Relaxed structures: Fd-3m MgAl2O4(111) on Imma NiFe2O4(011) [spinel (111)]

2 cells of MgAl2O4(111) on 2 of NiFe2O4(011), with [1-10] along [1-11]; the film is strained by +2.9% and +2.4% in the plane and −1.1% along its normal. The learned potential PET-MAD placed the film on the substrate, for up to three pairs of terminations. DFT then relaxed up to 6 Å on each side of the interface, with the rest of the substrate held and the rest of the film rigid, and the same atoms of each slab alone.

The interface (32 Al, 40 Fe, 16 Mg, 20 Ni and 144 O atoms), relaxed in r2SCAN+rVV10:
252
Lattice="2.9043 5.0731 0 -8.787 5.0731 0 0 0 57.6" pbc="T T F"
O -6.153 6.614 7.211
O -0.307 6.614 7.211
O -5.839 3.408 7.304
O 0.007 3.41 7.307
Ni -1.595 2.472 8.198
Fe 1.358 2.474 8.247
Ni -4.537 7.545 8.199
Fe -1.584 7.547 8.247
Fe -5.976 5.041 8.259
Fe -0.131 5.042 8.261
O -0.058 1.674 9.302
O -4.476 4.183 9.337
O -1.522 4.194 9.309
O 1.37 4.183 9.337
O -2.999 6.746 9.302
O -4.463 9.268 9.31
O -5.938 6.714 9.568
O -0.091 6.715 9.568
Fe -2.98 5.055 10.043
Fe 2.866 5.055 10.042
Ni -0.111 3.325 10.612
Ni -3.052 8.397 10.611
Fe -6.002 6.686 11.384
Fe -0.157 6.686 11.384
O -1.496 2.522 11.944
O 1.239 2.488 11.913
O -6.012 4.909 11.913
O -0.166 4.91 11.914
O -2.995 5.045 11.928
O 2.851 5.044 11.927
O -4.437 7.595 11.944
O -1.703 7.561 11.913
Fe -0.096 1.639 13.047
Ni -4.49 4.175 13.047
Fe -1.567 4.175 13.047
Ni 1.356 4.175 13.047
Fe -3.038 6.712 13.047
Fe -4.508 9.249 13.047
O -0.122 3.319 14.166
O -2.999 3.412 14.202
O -7.465 5.839 14.189
O -4.412 5.848 14.202
O -1.62 5.839 14.189
O 1.433 5.848 14.202
O -3.063 8.392 14.166
O -5.941 8.485 14.202
Fe -5.937 6.726 14.827
Fe -0.091 6.726 14.827
Ni -3.018 5.028 15.436
Ni 2.827 5.028 15.436
Fe -0.1 3.331 16.045
Fe -3.042 8.404 16.045
O -0.096 1.572 16.67
O -4.417 4.217 16.683
O -1.625 4.209 16.67
O 1.428 4.217 16.683
O -3.038 6.645 16.67
O -5.915 6.738 16.706
O -0.07 6.738 16.706
O -4.566 9.282 16.67
Fe -2.999 3.345 17.825
Ni -7.393 5.881 17.825
Fe -4.47 5.881 17.825
Ni -1.547 5.881 17.825
Fe 1.375 5.881 17.825
Fe -5.941 8.418 17.825
O -3.025 5.025 18.944
O 2.821 5.025 18.944
O -1.582 2.472 18.967
O -5.903 5.118 18.98
O -0.057 5.118 18.98
O -4.523 7.545 18.967
O -7.315 7.554 18.98
O -1.47 7.554 18.98
Fe -0.053 3.358 19.606
Fe -2.995 8.432 19.606
Ni -5.922 6.734 20.214
Ni -0.076 6.734 20.214
Fe -3.003 5.037 20.823
Fe 2.842 5.037 20.823
O -2.999 3.278 21.449
O -4.528 5.915 21.449
O 1.317 5.915 21.449
O -5.941 8.351 21.449
O -0.032 3.371 21.484
O -7.321 5.923 21.462
O -1.475 5.923 21.462
O -2.973 8.444 21.484
Ni -1.509 2.514 22.604
Fe 1.414 2.514 22.604
Fe -5.903 5.051 22.604
Fe -0.057 5.051 22.604
Ni -4.451 7.587 22.604
Fe -1.528 7.587 22.604
O -4.485 4.178 23.745
O 1.361 4.178 23.745
O -5.928 6.731 23.723
O -0.083 6.731 23.723
O -0.019 1.75 23.758
O -1.432 4.187 23.758
O -2.96 6.823 23.758
O -4.373 9.26 23.758
Fe -2.956 5.064 24.384
Fe 2.889 5.064 24.384
Ni -0.038 3.367 24.993
Ni -2.979 8.44 24.993
Fe -5.918 6.721 25.603
Fe -0.08 6.69 25.606
O -1.479 2.549 26.21
O 1.385 2.565 26.226
O -4.423 7.647 26.244
O -1.588 7.626 26.189
O -0.016 4.949 26.259
O -5.915 4.971 26.258
O -2.944 5.032 26.253
O -5.895 10.097 26.287
Fe -0.048 1.682 27.259
Fe -2.993 6.737 27.272
Ni -4.351 4.158 27.425
Fe -4.468 9.31 27.406
Fe -1.503 4.167 27.468
Ni 1.486 4.229 27.521
O -1.529 5.971 28.324
O 0.005 3.347 28.393
O -2.96 8.415 28.419
O -4.285 5.788 28.526
O -7.441 5.951 28.528
O -1.37 0.945 28.648
O -2.852 3.501 28.772
O -5.58 8.322 28.95
Fe -5.815 6.427 29.344
Fe -0.086 6.732 29.298
Ni -0.013 1.974 29.758
Ni -2.717 5.489 29.824
Fe -3.916 8.504 30.013
O -6.241 5.092 30.807
O -0.891 5.797 30.753
O -3.632 6.904 30.852
O -0.306 2.874 31.257
Fe -0.412 4.73 32.219
Al -6.203 5.103 32.54
Mg -3.262 6.74 32.799
Mg -0.411 1.713 32.859
O 0.919 5.704 33.379
O -7.555 5.819 33.444
O -3.315 8.624 33.424
O -1.732 5.713 33.482
O -4.893 5.827 33.477
O -3.314 3.322 33.639
O -0.399 3.441 33.724
O -6.237 8.416 33.654
Al -0.414 6.73 34.525
Al -4.707 4.151 34.596
Al -1.888 4.162 34.611
Al 1.101 4.179 34.599
Al -6.233 6.809 34.62
Al -4.842 9.251 34.593
O -6.235 5.049 35.501
O -0.368 5.097 35.549
O -2.035 2.583 35.706
O 1.267 2.595 35.729
O -3.323 4.839 35.705
O 2.542 4.868 35.689
O -4.927 7.685 35.702
O -1.726 7.664 35.675
Mg -0.391 1.677 36.295
Mg -3.318 6.715 36.302
Al -3.314 3.324 36.91
Al -6.248 8.429 36.927
Mg -6.236 5.039 37.48
Mg -0.389 5.047 37.496
O -4.606 4.096 38.123
O -2.019 4.099 38.124
O 1.239 4.096 38.123
O -6.249 6.921 38.123
O -0.403 6.921 38.123
O -4.961 9.172 38.124
O -0.384 1.657 38.232
O -3.325 6.73 38.232
Al -1.847 2.502 39.208
Al 1.076 2.502 39.207
Al -3.317 5.039 39.208
Al 2.529 5.039 39.208
Al -4.789 7.575 39.208
Al -1.866 7.575 39.207
O -3.311 3.347 40.183
O -6.252 8.421 40.183
O -0.387 3.156 40.292
O -7.874 5.982 40.293
O -4.614 5.978 40.292
O -2.028 5.982 40.293
O 1.231 5.978 40.292
O -3.329 8.229 40.292
Mg -6.243 5.038 40.897
Mg -0.397 5.038 40.897
Al -0.382 1.657 41.51
Al -3.323 6.73 41.51
Mg -3.308 3.348 42.122
Mg -6.25 8.421 42.122
O -1.677 2.405 42.727
O 0.91 2.408 42.728
O -3.32 5.23 42.728
O 2.526 5.23 42.728
O -4.619 7.478 42.727
O -2.032 7.481 42.728
O -6.242 5.039 42.837
O -0.396 5.039 42.837
Al -0.388 3.348 43.812
Al -7.705 5.884 43.813
Al -4.782 5.884 43.812
Al -1.86 5.884 43.813
Al 1.063 5.884 43.812
Al -3.33 8.421 43.812
O -0.382 1.656 44.788
O -3.323 6.729 44.788
O -4.945 4.291 44.897
O -1.685 4.287 44.897
O 0.901 4.291 44.897
O -6.245 6.538 44.897
O -0.4 6.538 44.897
O -4.627 9.36 44.897
Mg -3.313 3.345 45.54
Mg -6.259 8.421 45.584
Al -6.212 5.023 46.098
Al -0.416 5.047 46.124
Mg -0.431 1.683 46.704
Mg -3.278 6.705 46.755
O -0.347 3.517 47.291
O 0.94 5.749 47.293
O -4.988 5.846 47.282
O -1.663 5.762 47.302
O -3.401 8.618 47.283
O -3.357 3.362 47.446
O -7.601 5.817 47.364
O -6.265 8.423 47.645
Al 0.921 4.272 48.365
Al -6.23 6.606 48.396
Al -4.688 9.308 48.392
Al -1.923 4.209 48.532
Al -0.462 6.764 48.532
Al -4.733 4.152 48.563
O -1.978 2.567 49.361
O -6.248 5.035 49.364
O -3.35 4.958 49.398
O -0.39 5.027 49.371
O -1.828 7.622 49.394
O 1.198 2.531 49.729
O 2.557 4.898 49.736
O -4.907 7.626 49.703
Mg -0.493 1.703 49.924
Mg -3.257 6.673 50.027
Al -6.254 8.409 50.4

The strained slab of Fd-3m MgAl2O4(111) alone (32 Al, 16 Mg and 64 O atoms), relaxed in r2SCAN+rVV10:
112
Lattice="2.9043 5.0731 0 -8.787 5.0731 0 0 0 32" pbc="T T F"
Al -6.235 5.087 7.17
Mg -0.461 1.752 7.492
Mg -3.193 6.713 7.537
O -4.899 5.934 7.711
O -3.359 8.581 7.727
O -7.6 5.865 7.79
O -3.325 3.394 8.111
O -0.362 3.469 8.09
O -1.731 5.851 8.141
O 1.016 5.868 8.095
O -6.247 8.466 8.12
Al 1.018 4.269 8.937
Al -1.787 4.213 8.972
Al -0.345 6.723 8.973
Al -6.257 6.907 9.1
Al -4.913 9.259 9.108
Al -4.608 4.127 9.155
O -6.21 5.068 9.812
O -0.349 5.054 10.055
O -4.88 7.675 10.12
O 1.287 2.579 10.209
O -2.045 2.657 10.189
O -3.352 4.898 10.205
O 2.601 4.877 10.214
O -1.732 7.73 10.207
Mg -0.426 1.719 10.756
Mg -3.268 6.73 10.802
Al -3.28 3.366 11.39
Al -6.279 8.473 11.413
Mg -6.226 5.068 11.925
Mg -0.387 5.072 11.97
O -4.599 4.127 12.604
O -2.013 4.13 12.605
O 1.246 4.127 12.604
O -6.242 6.952 12.604
O -0.396 6.952 12.604
O -4.954 9.204 12.605
O -0.377 1.688 12.713
O -3.318 6.762 12.713
Al -1.841 2.533 13.689
Al 1.082 2.533 13.688
Al -3.31 5.07 13.689
Al 2.535 5.07 13.689
Al -4.782 7.606 13.689
Al -1.859 7.606 13.688
O -3.304 3.379 14.664
O -6.245 8.452 14.664
O -0.38 3.187 14.773
O -7.867 6.013 14.774
O -4.607 6.009 14.773
O -2.021 6.013 14.774
O 1.238 6.009 14.773
O -3.322 8.26 14.773
Mg -6.236 5.07 15.378
Mg -0.391 5.07 15.378
Al -0.375 1.688 15.991
Al -3.316 6.761 15.991
Mg -3.301 3.379 16.603
Mg -6.243 8.453 16.603
O -1.67 2.436 17.209
O 0.916 2.439 17.21
O -3.313 5.261 17.209
O 2.533 5.261 17.209
O -4.612 7.509 17.209
O -2.025 7.512 17.21
O -6.235 5.071 17.318
O -0.389 5.07 17.318
Al -0.381 3.379 18.294
Al -7.699 5.915 18.294
Al -4.776 5.915 18.293
Al -1.853 5.915 18.294
Al 1.07 5.915 18.293
Al -3.323 8.452 18.294
O -0.375 1.688 19.269
O -3.316 6.761 19.269
O -4.938 4.322 19.378
O -1.679 4.318 19.378
O 0.908 4.322 19.378
O -6.238 6.569 19.378
O -0.393 6.569 19.378
O -4.62 9.391 19.378
Mg -3.306 3.377 20.021
Mg -6.252 8.452 20.065
Al -6.205 5.054 20.579
Al -0.409 5.079 20.606
Mg -0.425 1.714 21.185
Mg -3.271 6.736 21.237
O -0.341 3.548 21.772
O -7.594 5.849 21.845
O -1.656 5.793 21.783
O 0.947 5.781 21.774
O -4.981 5.878 21.764
O -3.394 8.649 21.764
O -3.35 3.393 21.927
O -6.258 8.454 22.126
Al 0.928 4.303 22.846
Al -6.223 6.637 22.877
Al -4.681 9.34 22.873
Al -4.726 4.184 23.044
Al -1.916 4.24 23.013
Al -0.455 6.796 23.013
O -1.971 2.598 23.842
O -6.241 5.066 23.845
O -3.344 4.989 23.879
O -0.384 5.058 23.852
O -1.821 7.653 23.875
O 1.205 2.563 24.21
O 2.563 4.93 24.217
O -4.9 7.657 24.184
Mg -0.486 1.735 24.405
Mg -3.25 6.704 24.508
Al -6.247 8.441 24.881

The interface (32 Al, 40 Fe, 16 Mg, 20 Ni and 144 O atoms), relaxed in r2SCAN+rVV10:
252
Lattice="2.9043 5.0731 0 -8.787 5.0731 0 0 0 57.6" pbc="T T F"
O -6.124 6.564 7.231
O -0.281 6.559 7.233
O 0.037 3.341 7.319
O -2.899 8.421 7.327
Ni -1.579 2.432 8.223
Fe -5.952 4.99 8.25
Fe -0.11 4.982 8.236
Ni -4.517 7.51 8.22
Fe 1.387 2.426 8.294
Fe -1.552 7.5 8.303
O -0.052 1.657 9.341
O -1.509 4.183 9.308
O 1.37 4.179 9.35
O -2.995 6.73 9.342
O -4.453 9.255 9.311
O -4.475 4.18 9.358
O -5.949 6.739 9.589
O -0.105 6.753 9.591
Fe -2.968 5.035 10.062
Fe 2.875 5.034 10.061
Ni -0.109 3.323 10.63
Ni -3.051 8.395 10.633
Fe -6.005 6.69 11.405
Fe -0.159 6.692 11.405
O 1.236 2.49 11.936
O -6.013 4.911 11.93
O -0.166 4.913 11.929
O -2.99 5.038 11.947
O 2.854 5.038 11.946
O -1.706 7.563 11.938
O -1.494 2.522 11.964
O -4.437 7.595 11.964
Fe -0.096 1.639 13.067
Ni -4.49 4.175 13.067
Fe -1.567 4.175 13.067
Ni 1.356 4.175 13.067
Fe -3.038 6.712 13.067
Fe -4.508 9.249 13.067
O -0.122 3.319 14.186
O -2.999 3.412 14.222
O -7.465 5.839 14.209
O -4.412 5.848 14.222
O -1.62 5.839 14.209
O 1.433 5.848 14.222
O -3.063 8.392 14.186
O -5.941 8.485 14.222
Fe -5.937 6.726 14.848
Fe -0.091 6.726 14.848
Ni -3.018 5.028 15.456
Ni 2.827 5.028 15.456
Fe -0.1 3.331 16.065
Fe -3.042 8.404 16.065
O -0.096 1.572 16.691
O -4.417 4.217 16.704
O -1.625 4.209 16.691
O 1.428 4.217 16.704
O -3.038 6.645 16.691
O -5.915 6.738 16.726
O -0.07 6.738 16.726
O -4.566 9.282 16.691
Fe -2.999 3.345 17.845
Ni -7.393 5.881 17.845
Fe -4.47 5.881 17.845
Ni -1.547 5.881 17.845
Fe 1.375 5.881 17.845
Fe -5.941 8.418 17.845
O -1.582 2.472 18.987
O -3.025 5.025 18.965
O 2.821 5.025 18.965
O -5.903 5.118 19
O -0.057 5.118 19
O -4.523 7.545 18.987
O -7.315 7.554 19
O -1.47 7.554 19
Fe -0.053 3.358 19.626
Fe -2.995 8.432 19.626
Ni -5.922 6.734 20.235
Ni -0.076 6.734 20.235
Fe -3.003 5.037 20.843
Fe 2.842 5.037 20.843
O -2.999 3.278 21.469
O -0.032 3.371 21.504
O -7.321 5.923 21.482
O -4.528 5.915 21.469
O -1.475 5.923 21.482
O 1.317 5.915 21.469
O -5.941 8.351 21.469
O -2.973 8.444 21.504
Ni -1.509 2.514 22.624
Fe 1.414 2.514 22.624
Fe -5.903 5.051 22.624
Fe -0.057 5.051 22.624
Ni -4.451 7.587 22.624
Fe -1.528 7.587 22.624
O -5.928 6.731 23.743
O -0.083 6.731 23.743
O -0.019 1.75 23.779
O -4.485 4.178 23.765
O -1.432 4.187 23.779
O 1.361 4.178 23.765
O -2.96 6.823 23.779
O -4.373 9.26 23.779
Fe -2.956 5.064 24.404
Fe 2.889 5.064 24.404
Ni -0.038 3.367 25.013
Ni -2.979 8.44 25.013
Fe -0.051 6.728 25.626
Fe -5.929 6.752 25.614
O 1.313 2.506 26.217
O -5.9 4.992 26.228
O -4.366 7.601 26.189
O -0.013 0.026 26.285
O -1.463 2.533 26.325
O -2.94 5.029 26.3
O -0.111 4.979 26.253
O -1.577 7.609 26.253
Ni 1.364 4.208 27.339
Fe -4.447 9.277 27.278
Ni -4.424 4.204 27.402
Fe -2.929 6.701 27.353
Fe -0.013 1.711 27.52
Fe -1.495 4.155 27.535
O -5.96 8.395 28.269
O -3.04 8.405 28.39
O -0.044 3.349 28.495
O -4.401 5.926 28.483
O -1.591 5.828 28.607
O -7.408 5.798 28.726
O 1.548 5.811 28.656
O -3.024 3.418 28.781
Fe -0.031 6.651 29.281
Fe -5.842 6.805 29.285
Ni -5.9 9.759 29.652
Ni -3.346 5.089 29.874
Fe -3.287 8.424 30.219
O -5.128 8.27 30.587
O -5.205 4.796 30.861
O -2.818 6.673 30.882
O 0.327 6.385 31.168
Fe -1.61 2.367 32.316
Al -2.918 6.704 32.571
Mg -5.804 5.061 32.746
Mg -0.005 5.087 32.715
O -0.232 3.233 33.263
O -4.196 5.936 33.533
O -1.605 5.93 33.516
O -2.887 8.23 33.491
O -1.417 0.923 33.608
O -2.87 3.263 33.588
O -7.339 5.898 33.587
O -5.821 8.386 33.618
Al -5.79 10.069 34.44
Al -7.191 7.483 34.49
Al -2.894 5.012 34.641
Al -4.425 7.618 34.617
Al -1.427 7.569 34.635
Al -1.398 2.487 34.776
O 0.073 1.737 35.52
O 1.66 4.095 35.619
O -2.884 6.725 35.555
O -2.897 1.863 35.735
O -4.179 4.086 35.661
O -1.605 4.104 35.697
O -5.799 6.92 35.713
O -4.536 9.158 35.699
Mg -5.839 5.046 36.265
Mg 0.066 5.023 36.272
Al -2.912 3.363 36.941
Al -5.852 8.443 36.878
Mg 0.049 1.668 37.492
Mg -2.928 6.754 37.514
O -4.192 2.615 38.108
O -1.605 2.618 38.107
O -2.904 4.866 38.107
O -7.133 7.689 38.108
O -4.546 7.691 38.107
O -5.845 9.939 38.107
O -5.828 5.057 38.216
O 0.018 5.057 38.216
Al -2.894 1.675 39.192
Al -7.287 4.212 39.191
Al -4.364 4.212 39.192
Al -1.441 4.212 39.191
Al 1.482 4.212 39.192
Al -5.835 6.749 39.192
O -2.901 3.367 40.167
O -5.842 8.44 40.167
O -5.824 3.558 40.276
O 0.022 3.558 40.276
O -7.124 5.806 40.277
O -4.538 5.81 40.276
O -1.279 5.805 40.277
O 1.307 5.81 40.276
Mg 0.032 1.676 40.882
Mg -2.91 6.749 40.882
Al -5.829 5.058 41.494
Al 0.016 5.058 41.494
Mg -2.903 3.366 42.106
Mg -5.844 8.439 42.106
O -7.121 4.306 42.713
O -4.534 4.309 42.712
O -1.275 4.306 42.713
O 1.312 4.309 42.712
O -5.833 6.557 42.712
O 0.013 6.557 42.712
O 0.03 1.675 42.821
O -2.911 6.748 42.821
Al -1.429 0.83 43.796
Al -5.823 3.366 43.797
Al 0.023 3.366 43.797
Al -7.293 5.903 43.797
Al -4.37 5.904 43.796
Al -1.447 5.903 43.797
O -5.83 5.058 44.772
O 0.016 5.058 44.772
O 0.034 0.176 44.881
O -1.266 2.423 44.882
O 1.32 2.428 44.881
O -2.907 5.249 44.881
O -4.208 7.497 44.882
O -1.622 7.501 44.881
Mg -5.84 8.442 45.524
Mg -2.894 3.366 45.568
Al 0.05 1.667 46.109
Al -2.94 6.765 46.082
Mg 0.066 5.031 46.688
Mg -5.875 5.083 46.74
O -1.306 0.965 47.277
O -0.018 3.197 47.276
O -4.165 5.941 47.267
O -7.49 6.025 47.286
O -1.552 5.97 47.348
O -2.848 8.242 47.267
O -5.796 8.425 47.43
O -2.888 3.365 47.63
Al -1.286 2.442 48.349
Al -2.923 5.182 48.38
Al -1.56 7.552 48.376
Al -8.691 5.023 48.516
Al -7.229 7.579 48.517
Al -4.42 7.635 48.547
O 1.613 4.147 49.345
O -2.905 6.753 49.348
O 0.025 1.687 49.355
O -5.802 6.83 49.382
O -4.421 9.239 49.378
O -2.922 1.816 49.72
O -4.246 4.162 49.688
O -1.564 4.183 49.713
Mg 0.128 5.011 49.908
Mg -5.896 5.115 50.011
Al -2.898 3.378 50.384

The interface (32 Al, 40 Fe, 16 Mg, 20 Ni and 144 O atoms), relaxed in r2SCAN+rVV10:
252
Lattice="2.9043 5.0731 0 -8.787 5.0731 0 0 0 56" pbc="T T F"
O -7.196 4.553 6.55
O 0.327 1.627 6.557
O -1.354 4.551 6.553
O -2.608 6.704 6.556
Fe -0.477 3.111 7.054
Fe -3.413 8.188 7.052
Ni -6.461 6.42 7.232
Ni -0.616 6.42 7.233
Fe -2.952 5.067 7.807
Fe 2.894 5.069 7.807
O -3.144 3.193 8.334
O -4.674 5.828 8.341
O 1.171 5.829 8.342
O -6.085 8.267 8.332
O -0.089 3.336 8.835
O -3.029 8.409 8.834
O -7.412 5.868 8.864
O -1.568 5.867 8.864
Ni -1.615 2.454 9.738
Ni -4.556 7.526 9.736
Fe 1.36 2.487 9.795
Fe -5.948 5.017 9.793
Fe -0.102 5.017 9.793
Fe -1.581 7.56 9.796
O -0.089 1.722 10.933
O -1.491 4.141 10.931
O -4.506 4.164 10.869
O 1.34 4.163 10.869
O -5.977 6.703 10.874
O -0.131 6.702 10.875
O -3.032 6.794 10.933
O -4.432 9.213 10.931
Fe -2.964 5.059 11.528
Fe 2.882 5.059 11.528
Ni -0.115 3.322 12.158
Ni -3.057 8.396 12.158
Fe -5.984 6.698 12.767
Fe -0.138 6.698 12.767
O -1.514 2.511 13.406
O 1.278 2.503 13.393
O -5.98 4.939 13.393
O -0.134 4.939 13.393
O -3.012 5.032 13.428
O 2.834 5.032 13.428
O -4.455 7.585 13.406
O -1.663 7.576 13.393
Fe -0.096 1.639 14.547
Ni -4.49 4.175 14.547
Fe -1.567 4.175 14.547
Ni 1.356 4.175 14.547
Fe -3.038 6.712 14.547
Fe -4.508 9.249 14.547
O -0.122 3.319 15.667
O -2.999 3.412 15.702
O -7.465 5.839 15.689
O -4.412 5.848 15.702
O -1.62 5.839 15.689
O 1.433 5.848 15.702
O -3.063 8.392 15.667
O -5.941 8.485 15.702
Fe -5.937 6.726 16.328
Fe -0.091 6.726 16.328
Ni -3.018 5.028 16.936
Ni 2.827 5.028 16.936
Fe -0.1 3.331 17.545
Fe -3.042 8.404 17.545
O -0.096 1.572 18.171
O -4.417 4.217 18.184
O -1.625 4.209 18.171
O 1.428 4.217 18.184
O -3.038 6.645 18.171
O -5.915 6.738 18.206
O -0.07 6.738 18.206
O -4.566 9.282 18.171
Fe -2.999 3.345 19.326
Ni -7.393 5.881 19.326
Fe -4.47 5.881 19.326
Ni -1.547 5.881 19.326
Fe 1.375 5.881 19.326
Fe -5.941 8.418 19.326
O -3.025 5.025 20.445
O 2.821 5.025 20.445
O -1.582 2.472 20.467
O -5.903 5.118 20.48
O -0.057 5.118 20.48
O -4.523 7.545 20.467
O -7.315 7.554 20.48
O -1.47 7.554 20.48
Fe -0.053 3.358 21.106
Fe -2.995 8.432 21.106
Ni -5.922 6.734 21.715
Ni -0.076 6.734 21.715
Fe -3.003 5.037 22.323
Fe 2.842 5.037 22.323
O -2.999 3.278 22.949
O -4.528 5.915 22.949
O 1.317 5.915 22.949
O -5.941 8.351 22.949
O -0.032 3.371 22.985
O -7.321 5.923 22.962
O -1.475 5.923 22.962
O -2.973 8.444 22.985
Ni -1.509 2.514 24.104
Fe 1.414 2.514 24.104
Fe -5.903 5.051 24.104
Fe -0.057 5.051 24.104
Ni -4.451 7.587 24.104
Fe -1.528 7.587 24.104
O -0.081 6.729 25.244
O -0.023 1.776 25.268
O -4.506 4.168 25.269
O -1.412 4.169 25.279
O 1.333 4.16 25.263
O -5.93 6.731 25.254
O -2.965 6.851 25.276
O -4.351 9.244 25.266
Fe -2.955 5.066 25.82
Fe 2.886 5.062 25.803
Ni -2.999 8.445 26.545
Ni -0.043 3.347 26.551
Fe -5.936 6.742 27.122
Fe -0.07 6.72 27.108
O -8.771 5.079 27.621
O -2.905 5.096 27.664
O 1.365 2.543 27.844
O -5.91 5.008 27.829
O -0.038 4.988 27.804
O -1.564 7.619 27.79
O -1.485 2.495 27.869
O -4.452 7.619 27.868
Ni -4.33 4.263 28.841
Fe -1.485 4.194 28.877
Ni 1.535 4.282 28.877
Fe -2.975 6.774 28.869
Fe -0.011 1.673 28.959
Fe -7.339 4.24 28.951
O -0.076 3.37 29.964
O -8.693 5.125 29.979
O -2.877 5.113 30.037
O -2.981 8.414 29.962
Al -2.935 5.071 31.783
Mg 0.015 3.365 31.977
Mg -2.994 8.467 31.997
O -4.263 4.292 32.604
O -1.61 4.299 32.618
O -2.942 6.603 32.622
O -0.012 1.613 32.788
O 1.511 4.268 32.788
O -5.856 6.752 32.807
O -0.034 6.763 32.812
O -4.487 9.335 32.812
Al -7.339 5.915 33.696
Al 1.448 5.908 33.704
Al -5.884 8.457 33.698
Al -2.924 3.293 33.789
Al -1.408 5.945 33.795
Al -4.482 5.96 33.795
O -2.942 5.063 34.656
O 2.895 5.073 34.724
O -1.646 2.45 34.875
O -5.844 5.256 34.871
O -0.038 5.262 34.877
O -7.15 7.497 34.864
O -4.562 7.491 34.873
O -1.34 7.517 34.866
Mg 0.013 3.364 35.44
Mg -2.973 8.464 35.46
Al -5.882 6.765 36.071
Al -0.01 6.751 36.089
Mg -2.944 5.067 36.642
Mg -5.885 10.14 36.654
O -2.931 3.185 37.286
O -7.16 6.007 37.286
O -4.573 6.01 37.285
O -1.314 6.007 37.286
O 1.272 6.01 37.285
O -5.872 8.258 37.286
O -0.009 3.376 37.395
O -2.95 8.449 37.395
Al -1.468 2.531 38.37
Al -5.862 5.067 38.37
Al -0.017 5.067 38.37
Al -7.332 7.604 38.371
Al -4.409 7.604 38.37
Al -1.486 7.604 38.371
O -5.869 6.759 39.345
O -0.023 6.759 39.345
O -0.005 1.877 39.454
O -4.565 4.129 39.454
O -1.306 4.124 39.455
O 1.281 4.129 39.454
O -2.947 6.95 39.454
O -4.247 9.198 39.455
Mg -2.936 5.068 40.06
Mg -5.878 10.141 40.06
Al -0.011 3.377 40.673
Al -2.952 8.45 40.673
Mg -5.871 6.758 41.285
Mg -0.025 6.758 41.285
O -1.302 2.625 41.891
O 1.285 2.628 41.89
O -5.86 4.876 41.89
O -0.014 4.876 41.89
O -4.243 7.698 41.891
O -1.657 7.701 41.89
O -2.938 5.067 41.999
O -5.879 10.14 41.999
Al -0.004 1.685 42.975
Al -4.397 4.222 42.974
Al -1.474 4.222 42.975
Al 1.449 4.222 42.974
Al -2.946 6.759 42.975
Al -4.415 9.295 42.975
O -0.011 3.377 43.95
O -2.952 8.45 43.95
O -2.934 3.568 44.059
O -7.494 5.82 44.059
O -4.234 5.816 44.06
O -1.648 5.82 44.059
O 1.611 5.815 44.06
O -5.876 8.642 44.059
Mg -5.867 6.761 44.702
Mg -0.016 6.758 44.746
Al -8.764 5.059 45.287
Al -2.967 5.084 45.261
Mg 0.039 3.35 45.867
Mg -2.997 8.475 45.918
O -4.192 4.26 46.445
O -2.875 6.561 46.445
O -0.045 1.516 46.454
O -7.517 4.344 46.464
O -1.579 4.289 46.527
O 1.572 4.357 46.455
O -5.823 6.744 46.609
O -2.914 1.684 46.808
Al -1.313 0.761 47.527
Al -2.95 3.501 47.559
Al -1.587 5.871 47.554
Al -7.256 5.897 47.695
Al -4.447 5.954 47.725
Al -5.813 8.415 47.694
O -0.002 0.006 48.533
O -2.932 5.072 48.526
O -7.201 7.539 48.524
O -5.829 5.149 48.56
O -4.448 7.558 48.556
O -4.273 2.48 48.866
O -1.59 2.502 48.892
O -0.045 5.208 48.898
Mg 0.101 3.33 49.086
Mg -5.922 3.434 49.189
Al -2.925 1.697 49.562
